Relaxed crystal structures

LaCoO3 (R3m), relaxed in r2SCAN+U:
{"group": "R3m", "cell": {"a": 3.784, "c": 17.163}, "sites": [["La", "3a", 0, 0, 0.5], ["Co", "3a", 0, 0, 0.0061], ["O", "3a", 0, 0, 0.1137], ["O", "3a", 0, 0, 0.9011], ["O", "3a", 0, 0, 0.349]]}

LaCoO3 (Pm), relaxed in HSE06:
{"group": "Pm", "cell": {"a": 5.466, "b": 3.879, "c": 6.912, "beta": 109.79}, "sites": [["La", "1a", 0, 0, 0], ["La", "1b", 0.2743, 0.5, 0.6083], ["Co", "1a", 0.6851, 0, 0.5161], ["Co", "1b", 0.5521, 0.5, 0.1982], ["O", "1a", 0.0293, 0, 0.6481], ["O", "1a", 0.3689, 0, 0.3168], ["O", "1a", 0.5714, 0, 0.7505], ["O", "1b", 0.2729, 0.5, 0.9711], ["O", "1b", 0.6759, 0.5, 0.4876], ["O", "1b", 0.8607, 0.5, 0.1598]]}

LaCoO3 (Cm), relaxed in r2SCAN+U:
{"group": "Cm", "cell": {"a": 6.839, "b": 3.936, "c": 5.972, "beta": 113.15}, "sites": [["La", "2a", 0.494, 0, 0.482], ["Co", "2a", 0.0452, 0, 0.0001], ["O", "2a", 0.1063, 0, 0.3296], ["O", "2a", 0.8895, 0, 0.6753], ["O", "2a", 0.3181, 0, 0.029]]}
